Relaxed point defects in Ba4TiAs4 (P-43n)

Each is one defect in a periodic cell, named by the atoms that it adds and removes. Nearby atoms may have rearranged, and its site needn't be the most stable one. Unless it was free, the lattice is the bulk crystal's, which may come from another functional.

One interstitial Ti atom (As32Ba32Ti9, charge +4), relaxed in r2SCAN+rVV10:
73
Lattice="13.4565 0 0 0 13.4565 0 0 0 13.4565" pbc="T T T"
Ti 0.001 0.012 0.001
Ti 10.089 6.741 0.001
Ba 9.037 2.179 1.435
Ba 4.421 11.321 1.433
As 12.113 1.46 1.453
As 2.056 5.261 1.474
As 8.701 5.356 1.477
As 4.765 8.137 1.467
As 11.409 8.221 1.472
As 1.344 12.024 1.458
As 5.439 1.376 1.638
As 8.017 12.125 1.633
Ba 1.176 8.683 1.845
Ba 12.28 4.807 1.85
Ba 1.988 1.977 2.005
Ba 5.497 4.898 1.99
Ba 7.967 8.592 1.998
Ba 11.472 11.504 2.002
Ti 6.727 0.018 3.305
As 8.207 1.408 4.638
As 5.254 12.076 4.635
Ba 11.686 1.262 4.761
Ba 8.76 4.826 4.765
Ba 4.699 8.662 4.762
Ba 1.774 12.224 4.761
Ba 1.994 5.496 4.888
Ba 11.46 7.987 4.884
As 12.056 4.731 5.22
As 1.402 8.752 5.216
As 1.543 2.02 5.319
As 5.318 5.289 5.303
As 8.138 8.2 5.308
As 11.919 11.464 5.32
Ba 4.876 2.028 5.562
Ba 8.582 11.462 5.564
Ti 0.001 3.386 6.729
Ti 6.729 6.743 6.729
Ti 0.002 10.094 6.729
Ba 8.591 2.024 7.891
Ba 4.876 11.461 7.89
As 11.923 2.011 8.139
As 5.321 8.2 8.149
As 1.539 11.466 8.138
As 1.398 4.733 8.242
As 8.138 5.286 8.153
As 12.062 8.745 8.241
Ba 11.462 5.493 8.572
Ba 1.999 7.987 8.573
Ba 1.778 1.262 8.696
Ba 4.694 4.827 8.686
Ba 8.763 8.659 8.69
Ba 11.685 12.22 8.7
As 5.258 1.414 8.812
As 8.202 12.074 8.815
Ti 6.73 0.019 10.144
Ba 11.474 1.978 11.453
Ba 7.962 4.896 11.465
Ba 5.493 8.599 11.457
Ba 1.984 11.508 11.456
Ba 1.172 4.812 11.609
Ba 12.283 8.677 11.613
As 8.021 1.372 11.814
As 5.436 12.131 11.816
As 1.347 1.462 12.007
Ba 4.423 2.177 12.018
As 11.4 5.257 11.984
As 4.757 5.358 11.979
As 8.697 8.136 11.988
As 2.053 8.227 11.985
Ba 9.031 11.32 12.016
As 12.107 12.025 12.005
Ti 6.73 0.025 13.455
Ti 3.369 6.745 13.455

One interstitial Ti atom (As32Ba32Ti9, charge +3, atomic moments summing to 0.9 μB), loosely relaxed in r2SCAN+rVV10:
73
Lattice="13.4565 0 0 0 13.4565 0 0 0 13.4565" pbc="T T T"
Ti 0 0.013 0.002
Ti 3.366 6.744 0
Ti 10.092 6.741 0.001
Ba 9.015 2.142 1.414
Ba 4.445 11.348 1.41
As 12.114 1.462 1.453
As 2.042 5.271 1.478
As 8.705 5.349 1.474
As 4.757 8.139 1.467
As 11.42 8.213 1.474
As 1.344 12.023 1.457
As 5.409 1.408 1.656
As 8.045 12.089 1.65
Ba 12.274 4.798 1.848
Ba 1.186 8.691 1.848
Ba 2.005 1.979 1.998
Ba 5.492 4.883 1.989
Ba 7.966 8.606 1.992
Ba 11.452 11.507 2
Ti 6.728 0.018 3.269
As 8.215 1.411 4.639
As 5.247 12.074 4.637
Ba 11.673 1.259 4.755
Ba 8.752 4.805 4.766
Ba 4.704 8.682 4.762
Ba 1.786 12.226 4.757
Ba 2.001 5.496 4.884
Ba 11.454 7.99 4.883
As 12.056 4.737 5.219
As 1.401 8.747 5.217
As 1.541 2.023 5.32
As 5.315 5.291 5.304
As 8.139 8.198 5.306
As 11.92 11.463 5.321
Ba 4.898 2.008 5.53
Ba 8.563 11.484 5.532
Ti 0.002 3.388 6.729
Ti 6.729 6.742 6.729
Ti 0.002 10.095 6.729
Ba 8.568 2.004 7.922
Ba 4.897 11.483 7.923
As 11.924 2.016 8.135
As 1.538 11.465 8.135
As 1.399 4.74 8.241
As 8.141 5.29 8.152
As 5.32 8.197 8.15
As 12.063 8.741 8.239
Ba 11.453 5.492 8.572
Ba 2.006 7.992 8.574
Ba 1.788 1.26 8.703
Ba 4.704 4.807 8.69
Ba 8.757 8.679 8.691
Ba 11.675 12.224 8.704
As 5.25 1.415 8.814
As 8.211 12.073 8.816
Ti 6.732 0.019 10.186
Ba 11.46 1.979 11.455
Ba 7.962 4.886 11.464
Ba 5.495 8.607 11.463
Ba 1.999 11.509 11.456
Ba 1.186 4.796 11.613
Ba 12.27 8.691 11.611
As 8.057 1.409 11.795
As 5.404 12.09 11.795
As 1.346 1.462 12.006
Ba 4.439 2.148 12.042
As 11.415 5.269 11.98
As 4.751 5.352 11.983
As 8.706 8.139 11.989
As 2.041 8.218 11.982
Ba 9.01 11.347 12.04
As 12.107 12.025 12.005
Ti 6.729 0.025 13.45

As in place of one Ba atom (As33Ba31Ti8, charge +1), relaxed in r2SCAN+rVV10:
72
Lattice="13.4565 0 0 0 13.4565 0 0 0 13.4565" pbc="T T T"
Ti 13.417 0.133 0.022
Ti 10.281 6.698 0.02
Ba 8.673 1.789 1.22
Ba 4.737 11.552 1.234
As 8.817 5.201 1.344
As 1.811 5.261 1.301
As 1.452 12.139 1.334
As 4.583 8.034 1.418
As 11.95 1.372 1.472
As 11.493 8.15 1.527
Ba 1.267 8.783 1.79
Ba 12.148 4.606 1.939
As 5.299 1.472 1.98
Ba 5.549 4.858 1.955
Ba 7.956 8.494 1.957
Ba 11.453 11.455 1.993
As 8.123 11.892 1.976
Ba 2.028 1.983 2.057
Ti 6.709 13.424 3.352
As 8.198 1.382 4.712
Ba 8.727 4.702 4.737
Ba 4.735 8.703 4.732
As 5.202 12.019 4.706
Ba 1.83 12.216 4.72
Ba 11.572 1.189 4.778
Ba 1.989 5.492 4.849
Ba 11.46 7.955 4.91
As 12.006 4.728 5.206
As 1.424 8.736 5.202
As 1.475 1.964 5.272
As 5.299 5.274 5.281
As 8.136 8.114 5.254
As 11.936 11.414 5.295
Ba 4.858 1.98 5.52
Ba 8.53 11.42 5.479
Ti 13.441 3.356 6.651
Ti 6.726 6.692 6.721
Ti 0.017 10.093 6.725
Ba 8.533 1.999 7.966
Ba 4.849 11.458 7.956
As 11.919 2.018 8.122
As 1.419 4.716 8.059
As 8.191 5.306 8.15
As 5.311 8.141 8.139
As 1.476 11.508 8.135
As 12.073 8.718 8.231
Ba 11.592 5.468 8.629
Ba 1.993 7.895 8.587
Ba 8.77 8.703 8.656
As 8.194 12.022 8.739
Ba 11.591 12.244 8.676
Ba 1.756 1.374 8.799
As 5.163 1.406 8.767
Ba 4.64 4.745 8.763
Ti 6.706 0.002 10.097
As 8.137 1.512 11.441
Ba 11.453 2.093 11.412
Ba 8.01 4.876 11.442
Ba 5.582 8.572 11.415
Ba 2.029 11.526 11.419
As 5.322 11.956 11.489
Ba 12.337 8.8 11.575
As 2.119 8.318 11.899
As 4.871 5.242 12.04
As 8.953 8.123 11.958
As 12.111 12.166 11.962
As 11.951 5.332 12.064
Ba 4.694 1.902 12.209
As 1.272 1.977 12.195
Ba 8.778 11.628 12.177
As 0.993 4.572 12.448
Ti 3.294 6.654 13.235

As in place of one Ba atom (As33Ba31Ti8, charge -1), relaxed in r2SCAN+rVV10:
72
Lattice="13.4565 0 0 0 13.4565 0 0 0 13.4565" pbc="T T T"
Ti 10.105 6.675 0.02
Ba 8.711 1.83 1.24
Ba 4.748 11.68 1.252
As 11.947 1.267 1.443
As 8.721 5.187 1.418
As 4.78 8.323 1.381
As 1.32 12.039 1.393
As 2.032 5.49 1.502
As 11.486 8.074 1.513
Ba 12.395 4.614 1.827
Ba 1.232 8.722 1.881
As 5.476 1.488 2.013
Ba 5.389 4.842 1.966
Ba 7.984 8.536 2.007
Ba 11.477 11.439 1.985
As 8.175 11.887 2.003
As 0.817 0.9 2.216
Ti 6.815 13.43 3.372
As 8.344 1.362 4.738
Ba 8.743 4.699 4.708
Ba 4.732 8.725 4.706
As 5.248 12.034 4.716
Ba 1.87 12.359 4.727
Ba 11.746 1.247 4.777
Ba 1.997 5.415 4.85
Ba 11.479 7.945 4.883
As 12.046 4.739 5.21
As 1.437 8.724 5.225
As 5.315 5.304 5.285
As 8.18 8.142 5.314
As 11.984 11.449 5.293
Ba 4.886 1.994 5.369
As 1.565 2.117 5.521
Ba 8.615 11.445 5.509
Ti 6.735 6.725 6.725
Ti 0.025 10.098 6.705
Ti 13.455 3.43 6.81
Ba 8.553 2 7.943
Ba 4.926 11.474 7.932
As 11.911 2.023 8.145
As 5.318 8.168 8.138
As 1.533 11.481 8.092
As 8.136 5.302 8.167
As 12.054 8.766 8.235
As 1.352 4.833 8.328
Ba 1.901 1.257 8.646
Ba 11.432 5.53 8.575
Ba 2.015 7.996 8.57
As 5.244 1.432 8.704
Ba 4.69 4.716 8.702
Ba 8.735 8.733 8.727
Ba 11.643 12.235 8.723
As 8.235 12.048 8.769
Ti 6.708 0.037 10.108
Ba 2.007 11.497 11.349
Ba 11.414 2.03 11.361
Ba 5.515 8.607 11.441
As 8.108 1.522 11.478
Ba 7.918 4.879 11.467
As 5.279 11.997 11.465
Ba 12.217 8.723 11.633
Ba 1.259 4.773 11.661
As 1.332 1.477 11.784
As 2.019 8.259 11.946
As 4.7 5.263 12.022
As 11.465 5.276 11.97
As 8.763 8.204 12.044
As 12.007 12.029 12.045
Ba 8.711 11.611 12.219
Ba 4.564 1.848 12.365
Ti 0.058 0.097 13.269
Ti 3.378 6.831 13.447

As in place of one Ba atom (As33Ba31Ti8, charge -3), loosely relaxed in r2SCAN+rVV10:
72
Lattice="13.4565 0 0 0 13.4565 0 0 0 13.4565" pbc="T T T"
Ti 10.137 6.67 0.009
Ti 0.33 0.195 0.288
Ba 4.78 11.62 1.203
As 1.567 11.756 1.213
Ba 8.583 1.863 1.258
As 4.832 8.266 1.349
As 11.657 1.304 1.357
As 8.717 5.215 1.42
As 2.081 5.465 1.451
As 11.484 8.09 1.498
Ba 12.378 4.52 1.782
Ba 1.256 8.659 1.829
Ba 11.54 11.476 1.91
Ba 5.39 4.832 1.974
Ba 8.013 8.548 1.988
As 8.182 11.9 2.012
As 5.371 1.466 2.063
As 0.379 1.623 2.401
Ti 6.765 13.418 3.375
Ba 1.775 12.53 4.386
Ba 8.747 4.703 4.714
Ba 4.694 8.734 4.677
As 5.21 12.018 4.707
Ba 11.693 1.3 4.779
As 8.261 1.375 4.773
Ba 1.944 5.339 4.784
Ba 11.494 7.941 4.855
As 1.42 8.686 5.183
As 11.984 11.47 5.241
As 12.041 4.729 5.266
As 5.29 5.31 5.288
As 8.173 8.142 5.296
Ba 4.874 1.983 5.416
Ba 8.625 11.458 5.481
As 1.587 2.098 5.624
Ti 0.051 10.136 6.637
Ti 6.725 6.73 6.712
Ti 0.001 3.407 6.872
Ba 4.877 11.486 7.903
Ba 8.59 1.993 7.976
As 1.534 11.505 8.028
As 5.316 8.181 8.115
As 11.933 2.014 8.233
As 8.137 5.309 8.157
As 12.064 8.786 8.194
As 1.37 4.839 8.35
Ba 1.998 8 8.523
Ba 11.447 5.533 8.617
As 5.252 1.436 8.711
Ba 4.688 4.716 8.709
Ba 8.748 8.74 8.708
As 8.235 12.041 8.74
Ba 1.892 1.227 8.758
Ba 11.656 12.207 8.758
Ti 6.708 0.012 10.1
Ba 5.53 8.593 11.414
Ba 1.91 11.48 11.402
As 5.276 11.963 11.418
As 8.113 1.495 11.475
Ba 11.495 1.878 11.504
Ba 7.975 4.854 11.465
Ba 12.238 8.766 11.642
Ba 1.267 4.723 11.669
As 2.049 8.165 11.865
As 1.413 1.445 11.954
As 4.772 5.208 12.005
As 11.482 5.257 11.964
As 8.786 8.198 12.012
As 12.081 12.075 12.073
Ba 8.78 11.625 12.217
Ba 4.594 1.813 12.39
Ti 3.423 6.791 13.392

As in place of one Ba atom (As33Ba31Ti8, charge -5), loosely relaxed in r2SCAN+rVV10:
72
Lattice="13.4565 0 0 0 13.4565 0 0 0 13.4565" pbc="T T T"
Ti 10.062 6.602 0.006
Ti 1.058 1.058 1.06
Ba 8.888 1.876 1.17
Ba 4.753 11.751 1.238
As 4.814 8.413 1.312
As 8.606 5.201 1.424
As 1.961 5.799 1.447
As 11.45 8.055 1.434
As 1.503 12.073 1.399
As 12.071 1.399 1.499
Ba 11.668 11.606 1.589
Ba 12.447 4.585 1.852
Ba 5.141 4.731 1.907
Ba 1.171 8.89 1.871
As 5.805 1.466 1.969
Ba 7.995 8.547 1.956
As 8.343 11.873 1.975
As 2.448 2.433 2.467
Ti 6.984 13.391 3.358
Ba 4.67 8.668 4.626
Ba 1.868 12.455 4.58
Ba 11.755 1.238 4.748
Ba 8.668 4.623 4.664
Ba 1.909 5.136 4.722
As 5.294 11.984 4.653
As 8.425 1.314 4.815
Ba 11.467 7.871 4.792
Ba 4.735 1.911 5.146
As 12.024 11.38 5.079
As 1.431 8.603 5.191
As 11.99 4.655 5.279
As 5.265 5.266 5.255
As 8.158 8.08 5.268
Ba 8.657 11.367 5.443
As 1.471 1.967 5.806
Ti 0.012 10.066 6.582
Ti 6.693 6.692 6.68
Ti 13.392 3.362 6.974
Ba 4.802 11.472 7.868
Ba 8.549 1.952 7.997
As 1.438 11.451 8.047
As 8.077 5.275 8.148
As 5.278 8.157 8.069
As 11.993 8.687 8.076
As 11.875 1.975 8.334
As 1.316 4.824 8.406
Ba 1.956 8.004 8.539
As 5.201 1.437 8.605
Ba 11.361 5.439 8.643
Ba 11.531 12.14 8.59
Ba 4.626 4.674 8.657
Ba 8.702 8.702 8.699
As 8.081 11.993 8.695
Ba 1.878 1.171 8.892
Ti 6.588 0.018 10.07
As 8.052 1.449 11.449
Ba 5.44 8.666 11.361
As 5.081 12.031 11.381
Ba 7.867 4.807 11.46
Ba 12.137 8.6 11.522
Ba 1.591 11.675 11.609
Ba 11.611 1.599 11.662
Ba 1.23 4.764 11.729
As 11.729 11.74 11.725
As 1.973 8.346 11.867
As 11.376 5.104 12.01
As 4.652 5.297 11.973
As 8.682 8.096 11.99
As 1.4 1.518 12.078
Ba 8.591 11.538 12.138
Ba 4.579 1.868 12.459
Ti 3.357 6.979 13.378

As in place of one Ba atom (As33Ba31Ti8, charge -2, atomic moments summing to 0.5 μB), relaxed in r2SCAN+rVV10:
72
Lattice="13.4565 0 0 0 13.4565 0 0 0 13.4565" pbc="T T T"
Ti 10.107 6.683 0.005
Ti 0.326 0.173 0.262
Ba 8.621 1.871 1.238
Ba 4.79 11.635 1.217
As 4.804 8.273 1.348
As 1.544 11.788 1.279
As 11.793 1.327 1.437
As 8.698 5.221 1.416
As 2.049 5.455 1.455
As 11.474 8.083 1.506
Ba 12.315 4.647 1.823
Ba 1.258 8.657 1.842
Ba 11.528 11.41 1.897
Ba 5.379 4.844 1.972
Ba 7.992 8.554 1.993
As 8.219 11.92 2.01
As 5.422 1.478 2.055
As 0.545 1.847 2.261
Ti 6.8 13.426 3.38
Ba 1.83 12.438 4.468
Ba 8.722 4.706 4.714
Ba 4.701 8.724 4.686
As 5.243 12.017 4.706
Ba 11.673 1.286 4.776
As 8.288 1.38 4.777
Ba 1.946 5.341 4.789
Ba 11.479 7.944 4.88
As 1.421 8.682 5.189
As 12.002 11.478 5.233
As 12.028 4.72 5.266
As 5.284 5.302 5.293
As 8.164 8.143 5.297
Ba 4.872 1.98 5.402
As 1.524 2.045 5.511
Ba 8.634 11.452 5.49
Ti 0.046 10.122 6.642
Ti 6.722 6.727 6.715
Ti 13.439 3.388 6.839
Ba 4.89 11.472 7.914
Ba 8.578 1.996 7.983
As 1.535 11.483 8.04
As 5.31 8.17 8.123
As 11.929 2.006 8.219
As 8.14 5.31 8.155
As 12.058 8.781 8.198
As 1.388 4.776 8.311
Ba 1.997 7.975 8.521
Ba 11.441 5.52 8.62
Ba 1.89 1.222 8.725
As 5.244 1.429 8.702
Ba 4.704 4.715 8.719
Ba 8.735 8.733 8.71
As 8.235 12.041 8.746
Ba 11.658 12.203 8.766
Ti 6.703 0.014 10.099
Ba 5.513 8.591 11.419
Ba 1.917 11.463 11.411
As 5.271 11.969 11.427
As 8.113 1.501 11.472
Ba 11.494 1.882 11.495
Ba 7.954 4.86 11.459
Ba 12.222 8.764 11.641
Ba 1.26 4.711 11.672
As 1.416 1.417 11.933
As 2.019 8.159 11.87
As 4.745 5.21 12.013
As 11.462 5.252 11.977
As 8.771 8.209 12.018
As 12.074 12.096 12.108
Ba 8.762 11.627 12.206
Ba 4.605 1.816 12.381
Ti 3.397 6.791 13.394

As in place of one Ba atom (As33Ba31Ti8, charge -4, atomic moments summing to 0.7 μB), relaxed in r2SCAN+rVV10:
72
Lattice="13.4565 0 0 0 13.4565 0 0 0 13.4565" pbc="T T T"
Ti 10.021 6.621 0.007
Ti 1.192 0.95 0.987
Ba 8.88 1.845 1.225
Ba 4.703 11.747 1.233
As 4.758 8.364 1.333
As 1.457 11.974 1.321
As 8.598 5.186 1.436
As 11.405 8.084 1.441
As 1.919 5.648 1.461
As 12.25 1.456 1.558
Ba 11.655 11.628 1.593
As 5.653 1.448 1.94
Ba 12.316 4.68 1.869
Ba 5.189 4.769 1.925
Ba 1.16 8.817 1.867
Ba 7.962 8.562 1.967
As 8.315 11.899 1.965
As 3.105 1.957 2.302
Ti 6.944 13.38 3.368
Ba 1.858 12.475 4.535
Ba 4.669 8.712 4.648
Ba 8.659 4.672 4.697
As 5.272 12 4.659
Ba 11.716 1.246 4.788
As 8.384 1.357 4.788
Ba 1.93 5.257 4.785
Ba 11.44 7.926 4.81
As 12.018 11.407 5.079
Ba 4.801 1.92 5.238
As 1.421 8.625 5.19
As 11.97 4.703 5.285
As 5.255 5.284 5.267
As 8.134 8.108 5.282
Ba 8.649 11.387 5.445
As 1.456 2.026 5.695
Ti 0.007 10.093 6.583
Ti 6.672 6.719 6.701
Ti 13.375 3.393 6.927
Ba 4.809 11.486 7.885
Ba 8.553 1.975 8.007
As 1.449 11.483 8.02
As 5.258 8.176 8.094
As 11.993 8.722 8.088
As 8.064 5.296 8.156
As 11.895 2.008 8.332
As 1.311 4.836 8.368
Ba 1.937 8.023 8.549
Ba 11.53 12.159 8.606
As 5.207 1.461 8.658
Ba 4.621 4.706 8.677
Ba 11.352 5.466 8.65
Ba 8.687 8.726 8.708
As 8.1 12.025 8.676
Ba 1.869 1.204 8.816
Ti 6.617 0.017 10.081
Ba 5.403 8.643 11.391
As 5.111 12.009 11.379
As 8.08 1.437 11.482
Ba 7.868 4.791 11.462
Ba 12.108 8.613 11.538
Ba 1.591 11.619 11.538
Ba 11.626 1.599 11.692
Ba 1.19 4.734 11.71
As 11.722 11.76 11.74
As 1.941 8.276 11.891
As 1.442 1.452 12.04
As 11.351 5.124 12.02
As 4.631 5.279 11.995
As 8.646 8.095 11.996
Ba 8.587 11.529 12.14
Ba 4.62 1.871 12.37
Ti 3.315 6.904 13.405

As in place of one Ti atom (As33Ba32Ti7, charge -3), loosely relaxed in r2SCAN+rVV10:
72
Lattice="13.4565 0 0 0 13.4565 0 0 0 13.4565" pbc="T T T"
Ti 13.453 0.04 0.013
As 2.964 7.197 0.427
Ba 8.695 1.847 1.179
Ba 4.712 11.677 1.189
As 11.997 1.454 1.427
As 8.678 5.203 1.352
As 11.351 8.182 1.521
As 1.406 12.111 1.476
Ba 5.252 5.094 1.587
As 4.789 8.492 1.577
As 1.892 5.21 1.795
Ba 12.191 4.754 1.857
Ba 1.094 8.852 1.923
As 5.354 1.543 2.012
Ba 2.025 2.003 2.03
Ba 7.963 8.561 2.014
Ba 11.436 11.496 2.003
As 8.133 11.95 1.979
Ti 6.732 13.454 3.352
Ba 8.652 4.712 4.617
Ba 11.639 1.26 4.718
As 8.274 1.386 4.707
As 5.238 12.058 4.742
Ba 4.696 8.731 4.766
Ba 1.863 12.232 4.764
Ba 11.429 7.953 4.915
Ba 2.012 5.507 4.968
As 5.345 5.314 5.173
As 12.007 4.717 5.265
As 8.149 8.167 5.302
As 1.381 8.755 5.269
As 11.939 11.484 5.307
As 1.523 1.999 5.365
Ba 4.913 2.031 5.424
Ba 8.572 11.441 5.474
Ti 6.723 6.696 6.686
Ti 13.422 10.122 6.742
Ti 13.451 3.369 6.755
Ba 8.594 1.973 7.929
Ba 4.871 11.364 7.995
As 11.95 1.974 8.139
As 8.199 5.268 8.058
As 1.471 11.496 8.146
As 5.291 8.067 8.167
As 11.977 8.762 8.223
As 1.362 4.702 8.315
Ba 1.968 7.96 8.546
As 5.27 1.3 8.645
Ba 4.736 4.628 8.623
Ba 11.49 5.51 8.622
As 8.265 11.979 8.663
Ba 1.868 1.28 8.774
Ba 8.619 8.69 8.769
Ba 11.595 12.232 8.778
Ti 6.768 13.368 10.04
As 8.25 1.383 11.378
Ba 8.047 4.775 11.357
As 5.38 11.818 11.379
Ba 11.572 2.091 11.459
Ba 2.019 11.509 11.465
Ba 12.184 8.748 11.619
As 4.94 4.807 11.734
Ba 5.242 8.129 11.661
As 1.895 8.356 11.757
Ba 1.635 4.958 11.871
As 11.552 5.358 11.987
As 8.667 8.166 12.017
As 1.429 1.483 12.068
As 12.014 12.059 12.066
Ba 4.792 1.71 12.172
Ba 8.693 11.512 12.214
Ti 10.064 6.714 13.436

As in place of one Ti atom (As33Ba32Ti7, charge -2, atomic moments summing to 0.5 μB), relaxed in r2SCAN+rVV10:
72
Lattice="13.4565 0 0 0 13.4565 0 0 0 13.4565" pbc="T T T"
Ti 13.452 0.039 0.019
As 3.123 7.054 0.301
Ba 8.707 1.834 1.183
Ba 4.704 11.703 1.188
As 12.014 1.463 1.433
As 8.681 5.207 1.363
As 11.365 8.181 1.522
As 1.404 12.1 1.478
Ba 5.31 5.027 1.645
As 4.69 8.481 1.585
As 1.882 5.329 1.746
Ba 12.171 4.76 1.864
Ba 1.155 8.8 1.885
As 5.345 1.549 2.009
Ba 2.02 2.041 2.008
Ba 7.934 8.555 2.008
Ba 11.433 11.49 2.004
As 8.123 11.943 1.976
Ti 6.73 0 3.351
Ba 8.667 4.712 4.641
Ba 11.639 1.256 4.725
As 8.272 1.386 4.701
As 5.232 12.058 4.728
Ba 4.697 8.745 4.794
Ba 1.853 12.237 4.76
Ba 11.432 7.962 4.916
Ba 2.017 5.519 4.984
As 5.343 5.314 5.169
As 1.528 2.02 5.348
As 12.016 4.724 5.259
As 8.142 8.171 5.299
As 1.389 8.752 5.267
As 11.948 11.474 5.315
Ba 4.919 2.025 5.433
Ba 8.571 11.449 5.471
Ti 6.719 6.697 6.685
Ti 13.434 10.113 6.749
Ti 13.45 3.374 6.75
Ba 8.586 1.967 7.932
Ba 4.877 11.38 7.983
As 11.953 1.978 8.134
As 8.185 5.27 8.064
As 5.28 8.071 8.166
As 11.995 8.753 8.236
As 1.48 11.482 8.162
As 1.362 4.719 8.311
Ba 4.738 4.629 8.63
Ba 11.476 5.503 8.614
Ba 1.966 7.97 8.596
As 5.26 1.299 8.653
Ba 8.636 8.695 8.749
As 8.262 11.982 8.666
Ba 1.86 1.276 8.758
Ba 11.595 12.23 8.771
Ti 6.761 13.366 10.043
As 8.234 1.389 11.383
Ba 8.03 4.784 11.365
As 5.373 11.807 11.382
Ba 11.551 2.072 11.456
Ba 2.018 11.523 11.472
Ba 5.298 8.188 11.604
Ba 12.16 8.756 11.629
As 4.911 4.833 11.751
Ba 1.561 4.899 11.81
As 1.885 8.332 11.9
As 11.537 5.354 11.988
As 8.668 8.173 12.021
As 1.432 1.475 12.064
As 12.02 12.061 12.068
Ba 4.794 1.718 12.163
Ba 8.697 11.529 12.21
Ti 10.065 6.718 13.441

Ba in place of one As atom (As31Ba33Ti8, charge +1, atomic moments summing to 0.9 μB), loosely relaxed in r2SCAN+rVV10:
72
Lattice="13.4565 0 0 0 13.4565 0 0 0 13.4565" pbc="T T T"
Ti 10.091 6.761 0.011
Ti 3.386 6.721 0.087
Ba 8.776 1.855 1.196
Ba 4.735 11.607 1.176
As 12.092 1.446 1.419
As 1.482 12.068 1.393
As 8.732 5.262 1.462
As 1.907 5.364 1.483
As 4.697 8.242 1.487
As 11.472 8.169 1.473
Ba 1.228 8.806 1.735
Ba 12.144 4.715 1.804
As 8.244 11.894 1.828
As 5.398 1.41 1.952
Ba 2.086 2.067 2.018
Ba 7.934 8.599 1.988
Ba 11.486 11.497 1.953
Ba 5.502 4.832 2.259
Ti 6.868 13.33 3.217
As 5.349 11.752 4.544
As 8.333 1.332 4.624
Ba 11.705 1.288 4.721
Ba 1.622 5.674 4.667
Ba 4.673 8.617 4.748
Ba 1.835 12.211 4.67
Ba 8.713 4.723 4.774
Ba 11.388 8.028 4.831
As 1.351 8.83 5.133
As 11.989 4.768 5.235
Ba 5.074 1.306 5.307
As 1.653 2.121 5.349
As 8.083 8.079 5.262
As 11.956 11.521 5.278
Ba 8.62 11.408 5.443
Ba 4.009 4.056 6.527
Ti 0.044 3.428 6.749
Ti 13.42 10.146 6.693
Ti 6.726 6.819 6.842
Ba 8.591 2.031 7.886
Ba 4.893 11.421 7.922
As 12.009 2.055 8.143
As 1.506 11.5 8.08
As 8.009 5.252 8.186
As 5.228 8.184 8.22
As 11.993 8.772 8.185
As 1.466 4.818 8.274
Ba 1.938 8.032 8.491
Ba 11.416 5.523 8.554
As 8.18 12.117 8.621
As 5.218 1.672 8.66
Ba 8.703 8.772 8.729
Ba 11.608 12.269 8.694
Ba 1.86 1.24 8.772
Ba 4.803 5.148 9.48
Ti 6.691 0.1 9.984
As 5.293 12.016 11.33
As 8.166 1.501 11.378
Ba 11.493 1.997 11.434
Ba 1.991 11.449 11.406
Ba 8.078 4.846 11.535
Ba 5.509 8.675 11.567
Ba 12.245 8.729 11.581
Ba 1.189 4.744 11.665
As 2.13 8.054 11.849
As 1.477 1.46 12.038
As 11.445 5.326 11.952
As 8.751 8.247 12.018
As 12.08 12.057 11.997
Ba 8.75 11.658 12.099
Ba 4.76 1.797 12.249
As 4.927 5.143 12.508
Ti 0.054 0.032 13.443

Ba in place of one As atom (As31Ba33Ti8, charge +3), loosely relaxed in r2SCAN+rVV10:
72
Lattice="13.4565 0 0 0 13.4565 0 0 0 13.4565" pbc="T T T"
Ti 3.386 6.726 0.101
Ba 8.781 1.858 1.171
Ba 4.733 11.619 1.163
As 12.084 1.469 1.427
As 1.477 12.095 1.388
As 8.75 5.274 1.455
As 1.941 5.373 1.534
As 11.461 8.191 1.463
As 4.717 8.265 1.454
Ba 1.22 8.835 1.721
Ba 12.155 4.74 1.778
As 8.227 11.968 1.811
Ba 11.483 11.515 1.927
Ba 2.056 2.082 1.991
Ba 7.952 8.633 1.979
As 5.348 1.463 2.069
Ba 5.574 4.879 2.229
Ti 6.864 13.356 3.229
As 5.398 11.708 4.536
As 8.298 1.345 4.66
Ba 11.682 1.297 4.713
Ba 8.774 4.72 4.742
Ba 1.598 5.765 4.687
Ba 4.667 8.609 4.694
Ba 1.823 12.233 4.655
Ba 11.399 8.052 4.82
As 1.366 8.878 5.136
As 12.044 4.761 5.242
As 8.1 8.088 5.268
As 11.973 11.547 5.256
As 1.764 2.184 5.382
Ba 8.652 11.408 5.439
Ba 5.045 1.119 5.481
Ba 4.158 4.126 6.552
Ti 0.091 3.43 6.747
Ti 13.413 10.173 6.688
Ti 6.739 6.769 6.765
Ba 8.625 2.002 7.917
Ba 4.876 11.262 7.935
As 12.059 2.068 8.124
As 7.956 5.195 8.145
As 5.105 7.974 8.111
As 1.506 11.505 8.077
As 1.528 4.795 8.24
As 11.965 8.786 8.168
Ba 11.373 5.524 8.545
Ba 1.862 8.041 8.524
As 8.131 12.096 8.595
As 5.197 1.71 8.68
Ba 8.684 8.749 8.72
Ba 11.601 12.271 8.692
Ba 1.875 1.217 8.815
Ba 4.771 5.055 9.593
Ti 6.658 0.088 9.962
As 5.269 11.998 11.297
As 8.144 1.481 11.356
Ba 11.5 2.006 11.437
Ba 1.974 11.456 11.415
Ba 8.085 4.837 11.538
Ba 5.488 8.636 11.543
Ba 12.227 8.75 11.581
Ba 1.175 4.752 11.688
As 11.437 5.342 11.932
As 2.118 8.039 11.861
As 1.481 1.485 12.049
As 8.728 8.245 12.003
As 12.074 12.084 11.992
Ba 8.743 11.651 12.072
Ba 4.769 1.766 12.312
As 4.942 5.132 12.564
Ti 0.046 0.059 13.441
Ti 10.09 6.782 13.453
